Relaxed structures: C2/c ZrMo2O8(11-1) on P4/ncc Sr3SiO5(110)

2 cells of ZrMo2O8(11-1) on 1 of Sr3SiO5(110), with [101] along [1-10]; the film is strained by +4.6% and −4.8% in the plane and +0.5% along its normal. The learned potential PET-MAD placed the film on the substrate, for up to three pairs of terminations. DFT then relaxed up to 6 Å on each side of the interface, with the rest of the substrate held and the rest of the film rigid, and the same atoms of each slab alone.

The interface (32 Mo, 208 O, 16 Si, 48 Sr and 16 Zr atoms), relaxed in r2SCAN+rVV10:
320
Lattice="9.7616 0 0 0 10.7872 0 0 0 56" pbc="T T F"
Sr 5.077 8.151 6.718
O 7.12 8.698 7.109
O 7.098 2.834 7.25
Sr 7.771 0.193 7.399
Sr 7.636 5.139 7.556
Sr 4.956 2.614 7.889
O 5.276 6.203 8.124
O 4.321 9.67 8.318
O 0.051 0.911 8.425
O 0.006 4.439 8.458
O 6.069 0.807 9.099
O 3.73 4.256 9.294
Si 4.945 5.325 9.488
Si 4.733 10.724 9.507
Sr 1.747 2.79 9.646
Sr 6.831 8.172 9.634
Sr 8.052 2.581 9.694
O 8.455 6.396 9.695
Si 0.106 0.001 9.77
O 3.62 1.11 9.786
O 6.244 4.34 9.771
Si 9.751 5.402 9.765
Sr 2.94 8.051 9.789
O 1.29 9.719 9.953
O 8.436 10.006 9.96
O 1.313 6.277 10.079
O 4.702 6.388 10.704
O 5.005 9.794 10.829
O 0.271 1.13 10.957
O 9.517 4.33 10.994
Sr 4.853 2.706 11.446
Sr 9.745 8.091 11.425
Sr 2.423 0.048 12.046
O 7.274 2.366 12.049
Sr 7.34 5.355 12.022
O 2.456 3 12.068
O 7.282 7.873 12.101
Sr 7.285 10.704 12.136
Sr 2.447 5.46 12.153
O 2.506 8.277 12.154
Sr 0 2.697 12.719
Sr 4.881 8.09 12.719
O 4.632 0.995 13.255
O 5.129 4.399 13.255
O 0.248 6.388 13.255
O 9.513 9.792 13.255
O 1.274 0.995 14.28
O 8.488 4.399 14.28
O 3.607 6.388 14.28
O 6.154 9.792 14.28
Si 0 0 14.528
Si 4.881 0 14.528
Sr 3.071 2.697 14.528
Sr 6.69 2.697 14.528
Si 0 5.394 14.528
Si 4.881 5.394 14.528
Sr 1.81 8.09 14.528
Sr 7.952 8.09 14.528
O 8.488 0.995 14.777
O 1.274 4.399 14.777
O 6.154 6.388 14.777
O 3.607 9.792 14.777
O 5.129 0.995 15.802
O 4.632 4.399 15.802
O 9.513 6.388 15.802
O 0.248 9.792 15.802
Sr 0 2.697 16.338
Sr 4.881 8.09 16.338
Sr 7.321 0.075 16.969
O 2.44 2.415 16.969
O 7.321 2.979 16.969
Sr 2.44 5.318 16.969
Sr 7.321 5.469 16.969
O 2.44 7.809 16.969
O 7.321 8.372 16.969
Sr 2.44 10.712 16.969
Sr 4.881 2.697 17.599
Sr 0 8.09 17.599
O 9.513 0.995 18.136
O 0.248 4.399 18.136
O 5.129 6.388 18.136
O 4.632 9.792 18.136
O 6.154 0.995 19.161
O 3.607 4.399 19.161
O 8.488 6.388 19.161
O 1.274 9.792 19.161
Si 0 0 19.409
Si 4.881 0 19.409
Sr 1.81 2.697 19.409
Sr 7.952 2.697 19.409
Si 0 5.394 19.409
Si 4.881 5.394 19.409
Sr 3.071 8.09 19.409
Sr 6.69 8.09 19.409
O 3.607 0.995 19.658
O 6.154 4.399 19.658
O 1.274 6.388 19.658
O 8.488 9.792 19.658
O 0.248 0.995 20.683
O 9.513 4.399 20.683
O 4.632 6.388 20.683
O 5.129 9.792 20.683
Sr 4.898 2.692 21.142
Sr 9.755 8.093 21.216
Sr 2.449 5.446 21.787
O 7.402 7.902 21.836
O 2.385 8.306 21.812
Sr 7.333 10.722 21.805
Sr 2.468 0.053 21.864
O 7.341 2.452 21.899
O 2.406 2.95 21.864
Sr 7.306 5.348 21.899
Sr 9.75 2.701 22.499
Sr 4.868 8.086 22.522
O 4.698 1.065 22.903
O 5.054 4.304 22.905
O 0.227 6.278 23.031
O 9.609 9.903 23.121
O 6.191 9.884 23.871
O 3.542 6.255 24.014
O 6.176 6.411 23.998
Si 4.941 5.389 24.14
O 3.559 9.774 24.128
Si 4.865 10.772 24.135
Sr 3.203 2.763 24.191
Sr 1.822 8.053 24.156
Sr 7.794 8.113 24.246
O 1.354 1.092 24.341
Sr 6.583 2.619 24.281
O 8.553 4.335 24.278
Si 0.043 0.076 24.437
Si 0.025 5.417 24.408
O 8.577 1.131 24.646
O 1.306 4.416 24.735
O 4.792 0.934 25.448
O 4.834 4.413 25.434
O 9.676 6.571 25.574
O 0.367 9.802 25.65
Sr 9.662 2.849 26.058
Sr 2.739 10.689 26.3
Sr 2.9 5.376 26.469
O 2.734 7.937 26.764
O 2.823 2.611 26.923
O 7.067 8.213 27.275
Sr 9.54 8.223 27.325
O 0.846 1.212 27.944
O 1.213 4.12 27.85
O 8.255 3.711 28.182
O 5.44 6.156 28.199
O 4.128 9.524 28.211
O 6.254 1.472 28.424
Mo 2.022 2.341 28.494
O 1.406 6.716 28.554
Mo 2.681 8.16 28.56
Mo 6.678 7.236 28.671
O 1.512 9.387 28.871
O 8.345 6.482 28.961
O 3.417 1.365 29.236
Mo 7.326 2.649 29.276
Zr 0.258 5.125 29.273
Zr 4.961 0.05 29.357
O 6.016 8.458 29.878
O 1.097 3.109 30.013
O 3.553 7.513 30.044
O 8.593 1.742 30.13
O 6.424 3.525 30.455
O 6.576 0.192 30.75
O 3.671 3.824 30.757
O 1.596 5.63 30.827
O 8.664 9.131 30.797
O 8.844 4.486 30.92
O 4.024 10.054 31.024
O 6.345 6.198 31.145
O 1.508 0.723 31.307
Zr 4.849 7.793 31.619
Zr 0.036 2.364 31.721
Mo 2.779 4.777 31.817
Mo 7.719 10.108 31.795
Mo 7.485 5.12 32.044
Mo 2.723 10.628 32.237
O 3.939 6.064 32.43
O 8.852 0.598 32.481
O 6.297 9.027 32.535
O 1.372 3.691 32.606
O 8.206 3.261 32.891
O 3.342 8.7 32.901
O 8.293 6.275 32.961
O 3.46 1.065 33.129
O 6.088 1.479 33.224
O 1.192 6.898 33.21
O 6.224 4.489 33.355
O 1.416 9.914 33.455
O 3.345 4.096 33.743
O 8.226 9.489 33.743
O 0.774 1.737 33.844
O 5.655 7.13 33.844
Mo 6.896 2.608 34.165
Mo 2.015 8.001 34.165
Mo 1.957 2.985 34.479
Mo 6.838 8.379 34.479
Zr 4.732 5.373 34.63
Zr 9.613 10.767 34.63
O 8.092 1.566 34.971
O 3.212 6.959 34.971
O 5.527 3.277 35.326
O 0.647 8.671 35.326
O 3.109 2.117 35.5
O 7.99 7.51 35.5
O 1.124 3.963 35.581
O 6.005 9.357 35.581
O 8.033 4.068 36.104
O 3.152 9.461 36.104
O 1.158 0.516 36.192
O 6.039 5.91 36.192
O 3.621 4.753 36.374
O 8.502 10.146 36.374
O 5.933 1.066 36.717
O 1.053 6.46 36.717
Zr 4.406 2.656 37.065
Zr 9.287 8.05 37.065
Mo 7.192 5.038 37.208
Mo 2.311 10.432 37.208
Mo 7.127 0.031 37.532
Mo 2.246 5.425 37.532
O 3.485 0.898 37.848
O 8.366 6.291 37.848
O 5.808 3.925 37.948
O 0.927 9.319 37.948
O 2.816 3.537 38.273
O 7.696 8.931 38.273
O 7.913 1.163 38.497
O 3.033 6.557 38.497
O 0.69 1.81 38.605
O 5.57 7.204 38.605
O 0.91 4.82 38.83
O 5.791 10.214 38.83
O 7.689 4.422 39.152
O 2.808 9.816 39.152
O 5.119 2.063 39.253
O 0.238 7.457 39.253
Mo 1.479 2.934 39.574
Mo 6.36 8.328 39.574
Mo 6.301 3.312 39.888
Mo 1.42 8.705 39.888
Zr 4.196 0.306 40.039
Zr 9.077 5.7 40.039
O 2.675 1.892 40.38
O 7.556 7.286 40.38
O 0.11 3.604 40.735
O 4.991 8.997 40.735
O 7.453 2.443 40.909
O 2.572 7.837 40.909
O 5.469 4.29 40.99
O 0.588 9.683 40.99
O 2.615 4.394 41.513
O 7.496 9.788 41.513
O 5.503 0.842 41.6
O 0.622 6.236 41.6
O 7.966 5.079 41.783
O 3.085 10.473 41.783
O 0.516 1.393 42.126
O 5.397 6.786 42.126
Zr 8.751 2.983 42.474
Zr 3.87 8.377 42.474
Mo 1.775 5.364 42.617
Mo 6.656 10.758 42.617
Mo 1.71 0.358 42.941
Mo 6.591 5.751 42.941
O 7.83 1.224 43.257
O 2.949 6.618 43.257
O 0.391 4.252 43.357
O 5.272 9.645 43.357
O 7.16 3.864 43.682
O 2.279 9.257 43.682
O 2.52 1.491 43.875
O 7.401 6.885 43.875
O 5.101 2.065 44.053
O 0.22 7.458 44.053
O 5.27 5.122 44.229
O 0.39 10.516 44.229
O 2.354 4.649 44.502
O 7.235 10.042 44.502
O 9.484 2.376 44.626
O 4.604 7.769 44.626
Mo 5.912 3.197 44.988
Mo 1.031 8.591 44.988
Mo 0.961 3.57 45.286
Mo 5.842 8.963 45.286
Zr 8.584 0.581 45.382
Zr 3.703 5.975 45.382
O 7.037 2.129 45.884
O 2.156 7.522 45.884
O 4.571 3.824 46.134
O 9.452 9.218 46.134
O 2.126 2.715 46.315
O 0.134 4.624 46.309
O 7.007 8.109 46.315
O 5.015 10.018 46.309
O 7.016 4.887 46.835
O 2.135 10.281 46.835
O 9.754 1.253 46.972
O 4.873 6.646 46.972
O 2.719 5.197 47.137
O 7.599 10.59 47.137
O 4.807 1.703 47.847
Zr 3.524 3.201 47.844
O 9.688 7.097 47.847
Zr 8.404 8.595 47.844
Mo 1.174 0.359 47.953
Mo 6.055 5.753 47.953
Mo 6.362 0.728 48.249
Mo 1.482 6.121 48.249
O 2.189 1.635 48.747
O 7.07 7.028 48.747
O 4.964 4.536 48.791
O 0.083 9.929 48.791
O 7.297 1.814 49.133
O 2.417 7.208 49.133
O 1.169 4.807 49.29
O 6.049 10.2 49.29

The strained slab of C2/c ZrMo2O8(11-1) alone (32 Mo, 128 O and 16 Zr atoms), relaxed in r2SCAN+rVV10:
176
Lattice="9.7616 0 0 0 10.7872 0 0 0 34.56" pbc="T T F"
O 7.576 8.819 6.527
O 1.138 1.348 6.604
O 2.02 3.967 6.694
O 6.164 6.538 6.758
O 6.354 1.388 7.143
O 8.518 3.786 7.071
O 1.522 6.872 7.097
O 3.596 9.354 7.065
Mo 2.085 2.399 7.506
Mo 7.142 7.602 7.625
O 3.654 1.439 7.794
Mo 7.415 2.636 7.944
Zr 0.282 5.139 7.93
Mo 2.519 8.116 7.912
O 8.693 6.575 7.969
Zr 4.988 10.675 8.007
O 5.877 8.632 8.665
O 0.98 3.099 8.808
O 8.573 1.715 8.919
O 3.701 7.199 8.87
O 6.484 3.533 9.072
O 1.57 8.944 9.071
O 6.447 0.287 9.53
O 3.601 3.737 9.549
O 1.618 5.622 9.482
O 8.439 9.149 9.542
O 8.92 4.537 9.716
O 3.999 10.09 9.696
O 6.474 6.314 9.912
O 1.51 0.84 9.989
Zr 4.921 7.792 10.425
Zr 9.748 2.388 10.521
Mo 2.765 4.791 10.562
Mo 7.607 10.208 10.559
Mo 7.561 5.171 10.813
Mo 2.652 10.595 10.88
O 8.832 0.618 11.243
O 3.98 6.018 11.188
O 1.358 3.737 11.363
O 6.218 9.145 11.355
O 3.328 8.676 11.601
O 8.213 3.29 11.656
O 3.424 0.957 11.838
O 8.357 6.283 11.786
O 6.096 1.485 11.963
O 1.222 6.877 11.962
O 6.249 4.515 12.086
O 1.372 9.898 12.138
O 3.349 4.106 12.483
O 8.23 9.5 12.483
O 0.778 1.748 12.584
O 5.659 7.141 12.584
Mo 6.901 2.618 12.905
Mo 2.02 8.012 12.905
Mo 1.961 2.996 13.219
Mo 6.842 8.389 13.219
Zr 4.737 5.384 13.37
Zr 9.617 10.778 13.37
O 8.097 1.576 13.711
O 3.216 6.97 13.711
O 5.532 3.288 14.066
O 0.651 8.682 14.066
O 3.113 2.127 14.24
O 7.994 7.521 14.24
O 1.129 3.974 14.321
O 6.01 9.367 14.321
O 8.037 4.079 14.844
O 3.156 9.472 14.844
O 1.163 0.527 14.931
O 6.044 5.92 14.931
O 3.626 4.763 15.114
O 8.507 10.157 15.114
O 5.938 1.077 15.457
O 1.057 6.471 15.457
Zr 4.41 2.667 15.805
Zr 9.291 8.061 15.805
Mo 7.196 5.049 15.948
Mo 2.316 10.442 15.948
Mo 7.131 0.042 16.272
Mo 2.251 5.435 16.272
O 3.49 0.908 16.588
O 8.37 6.302 16.588
O 5.812 3.936 16.688
O 0.932 9.329 16.688
O 2.82 3.548 17.013
O 7.701 8.941 17.013
O 7.918 1.174 17.237
O 3.037 6.568 17.237
O 0.694 1.821 17.344
O 5.575 7.214 17.344
O 0.915 4.831 17.569
O 5.795 10.225 17.569
O 7.694 4.433 17.892
O 2.813 9.826 17.892
O 5.123 2.074 17.992
O 0.242 7.468 17.992
Mo 1.484 2.945 18.314
Mo 6.364 8.338 18.314
Mo 6.306 3.322 18.628
Mo 1.425 8.716 18.628
Zr 4.2 0.317 18.779
Zr 9.081 5.71 18.779
O 2.68 1.903 19.12
O 7.561 7.296 19.12
O 0.115 3.614 19.475
O 4.996 9.008 19.475
O 7.458 2.454 19.649
O 2.577 7.847 19.649
O 5.473 4.3 19.73
O 0.593 9.694 19.73
O 5.507 0.853 20.34
O 2.62 4.405 20.253
O 0.627 6.247 20.34
O 7.501 9.799 20.253
O 7.97 5.09 20.523
O 3.089 10.483 20.523
O 0.521 1.403 20.866
O 5.402 6.797 20.866
Zr 8.755 2.994 21.214
Zr 3.874 8.387 21.214
Mo 1.779 5.375 21.357
Mo 6.66 10.769 21.357
Mo 1.714 0.368 21.681
Mo 6.595 5.762 21.681
O 7.834 1.235 21.997
O 2.953 6.628 21.997
O 0.395 4.262 22.096
O 5.276 9.656 22.096
O 7.165 3.874 22.422
O 2.284 9.268 22.422
O 2.525 1.502 22.615
O 7.405 6.896 22.615
O 5.105 2.075 22.792
O 0.224 7.469 22.792
O 5.275 5.133 22.969
O 0.394 10.526 22.969
O 2.358 4.659 23.242
O 7.239 10.053 23.242
O 9.489 2.386 23.366
O 4.608 7.78 23.366
Mo 5.916 3.208 23.728
Mo 1.035 8.602 23.728
Mo 0.966 3.58 24.026
Mo 5.846 8.974 24.026
Zr 8.588 0.592 24.122
Zr 3.707 5.985 24.122
O 7.041 2.139 24.624
O 2.16 7.533 24.624
O 4.575 3.835 24.873
O 9.456 9.229 24.873
O 0.139 4.635 25.048
O 5.019 10.028 25.048
O 2.131 2.726 25.054
O 7.011 8.12 25.054
O 7.02 4.898 25.575
O 2.139 10.291 25.575
O 9.759 1.263 25.712
O 4.878 6.657 25.712
O 2.723 5.207 25.877
O 7.604 10.601 25.877
O 4.811 1.714 26.587
Zr 3.528 3.212 26.584
O 9.692 7.107 26.587
Zr 8.409 8.605 26.584
Mo 1.179 0.37 26.693
Mo 6.059 5.763 26.693
Mo 6.367 0.738 26.989
Mo 1.486 6.132 26.989
O 2.193 1.645 27.487
O 4.969 4.546 27.531
O 7.074 7.039 27.487
O 0.088 9.94 27.531
O 7.302 1.825 27.873
O 2.421 7.218 27.873
O 1.173 4.817 28.03
O 6.054 10.211 28.03

The interface (32 Mo, 208 O, 16 Si, 48 Sr and 16 Zr atoms), relaxed in r2SCAN+rVV10:
320
Lattice="9.7616 0 0 0 10.7872 0 0 0 56" pbc="T T F"
O 6.823 2.917 7.043
O 7.824 8.396 7.033
Sr 7.28 5.255 7.219
Sr 7.367 10.729 7.212
Sr 4.749 2.405 7.543
Sr 0.114 7.836 7.542
O 4.971 10.264 7.845
O 9.662 4.803 7.865
O 5.175 6.287 8.047
O 9.488 0.909 8.061
O 3.806 4.108 9.075
O 1.08 9.508 9.088
Sr 6.672 8.075 9.247
Si 4.853 0.073 9.342
Sr 7.974 2.668 9.284
Si 4.896 5.316 9.312
Si 0.02 5.46 9.335
Si 9.753 10.717 9.324
Sr 1.767 2.731 9.422
O 8.55 6.54 9.429
Sr 3.108 8.113 9.422
O 6.092 1.139 9.477
O 3.524 0.998 9.581
O 1.353 6.383 9.562
O 6.298 4.517 9.663
O 8.35 9.922 9.673
O 4.945 9.66 10.445
O 9.683 4.288 10.469
O 0.391 0.925 10.573
O 4.489 6.309 10.559
Sr 4.915 2.737 11.135
Sr 9.722 8.127 11.134
Sr 2.449 0.073 11.788
O 7.398 2.451 11.807
O 2.43 2.983 11.761
Sr 7.368 5.364 11.763
Sr 2.429 5.469 11.786
O 7.244 7.842 11.798
O 2.448 8.368 11.76
Sr 7.269 10.756 11.763
Sr 0 2.697 12.398
Sr 4.881 8.09 12.398
O 4.632 0.995 12.934
O 5.129 4.399 12.934
O 0.248 6.388 12.934
O 9.513 9.792 12.934
O 1.274 0.995 13.959
O 8.488 4.399 13.959
O 3.607 6.388 13.959
O 6.154 9.792 13.959
Si 0 0 14.208
Si 4.881 0 14.208
Sr 3.071 2.697 14.208
Sr 6.69 2.697 14.208
Si 0 5.394 14.208
Si 4.881 5.394 14.208
Sr 1.81 8.09 14.208
Sr 7.952 8.09 14.208
O 8.488 0.995 14.456
O 1.274 4.399 14.456
O 6.154 6.388 14.456
O 3.607 9.792 14.456
O 5.129 0.995 15.481
O 4.632 4.399 15.481
O 9.513 6.388 15.481
O 0.248 9.792 15.481
Sr 0 2.697 16.017
Sr 4.881 8.09 16.017
Sr 7.321 0.075 16.648
O 2.44 2.415 16.648
O 7.321 2.979 16.648
Sr 2.44 5.318 16.648
Sr 7.321 5.469 16.648
O 2.44 7.809 16.648
O 7.321 8.372 16.648
Sr 2.44 10.712 16.648
Sr 4.881 2.697 17.279
Sr 0 8.09 17.279
O 9.513 0.995 17.815
O 0.248 4.399 17.815
O 5.129 6.388 17.815
O 4.632 9.792 17.815
O 6.154 0.995 18.84
O 3.607 4.399 18.84
O 8.488 6.388 18.84
O 1.274 9.792 18.84
Si 0 0 19.089
Si 4.881 0 19.089
Sr 1.81 2.697 19.089
Sr 7.952 2.697 19.089
Si 0 5.394 19.089
Si 4.881 5.394 19.089
Sr 3.071 8.09 19.089
Sr 6.69 8.09 19.089
O 3.607 0.995 19.337
O 6.154 4.399 19.337
O 1.274 6.388 19.337
O 8.488 9.792 19.337
O 0.248 0.995 20.362
O 9.513 4.399 20.362
O 4.632 6.388 20.362
O 5.129 9.792 20.362
Sr 4.903 2.709 20.858
Sr 9.734 8.109 20.887
Sr 2.463 0.059 21.5
O 2.489 2.963 21.511
Sr 2.422 5.452 21.483
O 2.387 8.349 21.513
O 7.306 2.425 21.575
Sr 7.354 5.367 21.583
O 7.354 7.875 21.567
Sr 7.304 10.688 21.554
Sr 0.012 2.678 22.177
Sr 4.893 8.079 22.17
O 4.727 0.923 22.599
O 0.144 6.293 22.61
O 5.186 4.433 22.672
O 9.474 9.867 22.713
O 1.407 0.969 23.741
O 3.51 6.327 23.704
O 6.193 9.808 23.828
Sr 6.575 2.628 23.92
Sr 3.171 2.706 23.901
O 8.434 4.39 23.863
Si 0.005 5.355 23.946
Si 4.897 5.445 23.941
Sr 1.736 8.081 23.885
Si 4.855 10.754 23.929
Si 0.043 0.066 23.995
O 1.207 4.225 24.102
O 6.057 6.595 24.066
Sr 8.077 8.113 24.103
O 3.648 9.631 24.064
O 8.638 1.207 24.197
O 4.716 0.998 25.158
O 4.632 4.447 25.183
O 0.14 6.386 25.179
O 0.355 9.812 25.192
Sr 5.088 8.243 25.705
Sr 9.466 2.925 25.762
Sr 2.478 5.338 26.014
Sr 2.466 10.763 26.082
O 2.814 7.803 26.422
O 2.422 2.596 26.48
O 7.198 8.53 27.04
O 0.975 4.178 27.529
O 4.192 9.65 27.646
O 0.519 1.281 27.674
O 5.521 6.558 27.697
O 8.051 3.795 27.864
O 6.035 1.585 28.104
Mo 1.745 2.38 28.16
O 1.141 6.78 28.212
Mo 2.379 8.068 28.173
Mo 6.762 7.529 28.398
O 1.548 9.539 28.38
O 3.161 1.391 28.782
O 8.197 6.523 28.829
Zr 4.767 0.086 28.977
Mo 7.11 2.736 28.97
Zr 0.007 5.163 28.975
O 3.396 7.6 29.614
O 5.875 8.61 29.6
O 0.891 3.158 29.687
O 8.371 1.82 29.817
O 6.205 3.622 30.14
O 6.365 0.292 30.422
O 3.458 3.873 30.445
O 1.39 5.691 30.474
O 8.444 9.201 30.51
O 8.642 4.5 30.619
O 3.784 10.108 30.642
O 6.125 6.287 30.853
O 1.284 0.791 30.975
Zr 4.639 7.886 31.267
Zr 9.57 2.436 31.414
Mo 2.567 4.844 31.488
Mo 7.485 10.195 31.475
Mo 7.263 5.188 31.722
Mo 2.506 10.686 31.886
O 3.714 6.146 32.075
O 8.628 0.679 32.168
O 6.054 9.124 32.225
O 1.155 3.766 32.28
O 3.117 8.758 32.545
O 7.988 3.34 32.588
O 8.095 6.327 32.635
O 3.257 1.117 32.775
O 5.87 1.554 32.894
O 0.973 6.967 32.89
O 6.001 4.565 33.027
O 1.208 9.986 33.131
O 3.126 4.169 33.418
O 8.006 9.562 33.418
O 0.555 1.81 33.519
O 5.436 7.203 33.519
Mo 6.677 2.681 33.84
Mo 1.796 8.074 33.84
Mo 1.737 3.058 34.154
Mo 6.618 8.451 34.154
Zr 9.394 0.053 34.305
Zr 4.513 5.446 34.305
O 7.873 1.638 34.646
O 2.992 7.032 34.646
O 5.308 3.35 35.001
O 0.427 8.744 35.001
O 2.889 2.189 35.175
O 7.77 7.583 35.175
O 0.905 4.036 35.256
O 5.786 9.43 35.256
O 7.813 4.141 35.779
O 2.933 9.534 35.779
O 0.939 0.589 35.866
O 5.82 5.982 35.866
O 3.402 4.826 36.049
O 8.283 10.219 36.049
O 5.714 1.139 36.392
O 0.833 6.533 36.392
Zr 4.187 2.729 36.74
Zr 9.068 8.123 36.74
Mo 6.973 5.111 36.883
Mo 2.092 10.504 36.883
Mo 6.908 0.104 37.207
Mo 2.027 5.497 37.207
O 3.266 0.971 37.523
O 8.147 6.364 37.523
O 5.589 3.998 37.622
O 0.708 9.392 37.622
O 2.596 3.61 37.948
O 7.477 9.004 37.948
O 7.694 1.236 38.172
O 2.813 6.63 38.172
O 0.47 1.883 38.279
O 5.351 7.276 38.279
O 0.691 4.893 38.504
O 5.572 10.287 38.504
O 7.47 4.495 38.827
O 2.589 9.889 38.827
O 4.899 2.136 38.927
O 0.018 7.53 38.927
Mo 1.26 3.007 39.249
Mo 6.141 8.4 39.249
Mo 6.082 3.384 39.563
Mo 1.201 8.778 39.563
Zr 3.977 0.379 39.714
Zr 8.857 5.773 39.714
O 2.456 1.965 40.055
O 7.337 7.358 40.055
O 9.653 3.677 40.41
O 4.772 9.07 40.41
O 7.234 2.516 40.584
O 2.353 7.91 40.584
O 5.25 4.362 40.665
O 0.369 9.756 40.665
O 2.396 4.467 41.188
O 7.277 9.861 41.188
O 5.284 0.915 41.275
O 0.403 6.309 41.275
O 7.747 5.152 41.457
O 2.866 10.546 41.457
O 0.297 1.465 41.8
O 5.178 6.859 41.8
Zr 8.531 3.056 42.149
Zr 3.651 8.449 42.149
Mo 6.436 0.044 42.292
Mo 1.556 5.437 42.292
Mo 1.49 0.43 42.616
Mo 6.371 5.824 42.616
O 7.61 1.297 42.932
O 2.73 6.691 42.932
O 0.172 4.324 43.031
O 5.052 9.718 43.031
O 6.941 3.936 43.357
O 2.06 9.33 43.357
O 2.301 1.564 43.549
O 7.182 6.958 43.549
O 4.881 2.138 43.727
O 0.001 7.531 43.727
O 5.051 5.195 43.904
O 0.17 10.589 43.904
O 2.135 4.721 44.177
O 7.015 10.115 44.177
O 9.265 2.449 44.301
O 4.384 7.842 44.301
Mo 5.692 3.27 44.663
Mo 0.812 8.664 44.663
Mo 0.742 3.643 44.961
Mo 5.623 9.036 44.961
Zr 8.364 0.654 45.056
Zr 3.484 6.048 45.056
O 6.817 2.202 45.559
O 1.937 7.595 45.559
O 4.352 3.897 45.809
O 9.232 9.291 45.809
O 1.907 2.788 45.989
O 9.676 4.697 45.983
O 6.788 8.182 45.989
O 4.796 10.09 45.983
O 6.796 4.96 46.51
O 1.915 10.354 46.51
O 9.535 1.325 46.647
O 4.654 6.719 46.647
O 2.499 5.27 46.812
O 7.38 10.663 46.812
O 4.588 1.776 47.522
Zr 3.304 3.274 47.519
O 9.468 7.169 47.522
Zr 8.185 8.668 47.519
Mo 0.955 0.432 47.628
Mo 5.835 5.826 47.628
Mo 6.143 0.801 47.924
Mo 1.262 6.194 47.924
O 1.969 1.707 48.422
O 6.85 7.101 48.422
O 4.745 4.609 48.466
O 9.626 10.002 48.466
O 7.078 1.887 48.808
O 2.197 7.28 48.808
O 0.949 4.88 48.965
O 5.83 10.273 48.965
